Relaxed structures from a DFT study of the aqueous cleavage of the Si-Si bond of Si(SiH3)(CH3)(OH)-SiH3 (a cluster model of silicon with carbon) by water; 3 further explicit waters

They can include metastable forms and fragments. Learned potentials proposed many of the starting structures.

The reactants' complex (1 C, 18 H, 5 O and 3 Si atoms, singlet), relaxed in B3LYP-D4 in a continuum of water:
27
pbc="F F F"
C 2.301 -0.545 -1.978
Si 1.254 0.37 -0.734
O 1.09 -0.637 0.594
Si 2.27 2.387 -0.06
Si -0.865 0.857 -1.651
O -2.72 0.367 1.923
O -2.887 -1.938 0.471
O -0.121 0.413 2.715
O -0.353 -2.927 0.204
H 2.436 0.064 -2.887
H 1.819 -1.493 -2.267
H 3.296 -0.77 -1.56
H 0.226 -2.144 0.375
H 1.479 3.042 1.018
H 3.647 2.156 0.462
H 2.364 3.339 -1.201
H -0.717 1.693 -2.875
H -1.594 -0.385 -2.033
H -1.719 1.61 -0.693
H -2.849 1.097 1.298
H -1.079 0.444 2.453
H -3.187 -1.755 -0.432
H -1.977 -2.318 0.364
H 0.141 1.34 2.831
H 0.657 -0.244 1.407
H -2.793 -0.453 1.37
H -0.12 -3.571 0.889

The products' complex (1 C, 18 H, 5 O and 3 Si atoms, singlet), relaxed in B3LYP-D4 in a continuum of water:
27
pbc="F F F"
C 0.734 -1.566 -2.801
Si -0.284 -0.693 -1.522
O -1.797 -0.45 -2.16
Si -0.534 -1.934 0.471
Si 3.139 0.307 0.662
O -3.261 1.046 -0.404
O -0.427 1.245 3.155
O 0.454 0.752 -1.193
O -0.974 2.181 0.651
H 1.751 -1.753 -2.424
H 0.28 -2.533 -3.067
H 0.808 -0.953 -3.715
H -2.423 0.046 -1.575
H -1.278 -1.16 1.504
H -1.303 -3.186 0.22
H 0.772 -2.331 1.067
H 1.949 0.341 1.541
H 4.347 0.111 1.506
H 3.274 1.591 -0.067
H -3.693 0.515 0.283
H -2.512 1.498 0.053
H 0.508 0.983 3.161
H -0.909 0.404 3.223
H 0.022 1.325 -0.513
H 3.04 -0.819 -0.295
H -0.913 3.149 0.663
H -0.77 1.885 1.575

An intermediate (1 C, 18 H, 5 O and 3 Si atoms, singlet), relaxed in B3LYP-D4 in a continuum of water:
27
pbc="F F F"
C -0.37 -2.601 -1.726
Si -0.275 -0.786 -1.382
O -0.785 -0.536 0.184
Si -1.509 0.592 -2.839
Si -1.515 2.514 0.843
O 0.822 -1.006 2.146
O 0.911 1.271 3.345
O 2.885 -1.268 0.648
O 1.356 -0.398 -1.51
H 0.253 -3.156 -1.004
H -1.407 -2.959 -1.636
H -0.01 -2.826 -2.742
H -1.085 0.44 0.399
H -1.429 0.054 -4.226
H -0.971 1.978 -2.858
H -2.942 0.643 -2.447
H -1.061 3.633 -0.083
H -2.89 3.068 1.189
H -0.796 3.025 2.099
H 0.13 -0.871 1.402
H 0.871 -0.115 2.652
H 0.607 1.238 4.267
H 2.452 -1.016 -0.201
H 1.708 -1.141 1.642
H 3.175 -2.186 0.53
H 1.596 0.538 -1.587
H 0.282 1.87 2.891

An intermediate (1 C, 18 H, 5 O and 3 Si atoms, singlet), relaxed in B3LYP-D4 in a continuum of water:
27
pbc="F F F"
C -2.477 1.209 -0.858
Si -1.164 0.235 -0.002
O -0.583 -0.912 -1.034
Si -1.7 -0.643 2.111
Si 1.317 -2.852 0.734
O 1.073 2.43 -1.73
O 0.766 0.222 -3.209
O 0.116 1.37 0.28
O 2.057 0.645 1.733
H -3.34 0.564 -1.086
H -2.092 1.623 -1.804
H -2.821 2.041 -0.223
H 0.019 -1.609 -0.571
H -0.483 -0.927 2.91
H -2.537 0.337 2.856
H -2.479 -1.896 1.939
H 2.375 -3.802 0.19
H 0.777 -3.75 1.838
H 2.264 -2.038 1.626
H 0.514 3.142 -2.082
H 1.022 1.681 -2.391
H 1.59 -0.255 -3.395
H 0.317 -0.3 -2.503
H 0.526 1.891 -0.582
H 0.906 1.088 0.897
H 1.911 0.841 2.673
H 2.127 -0.333 1.684
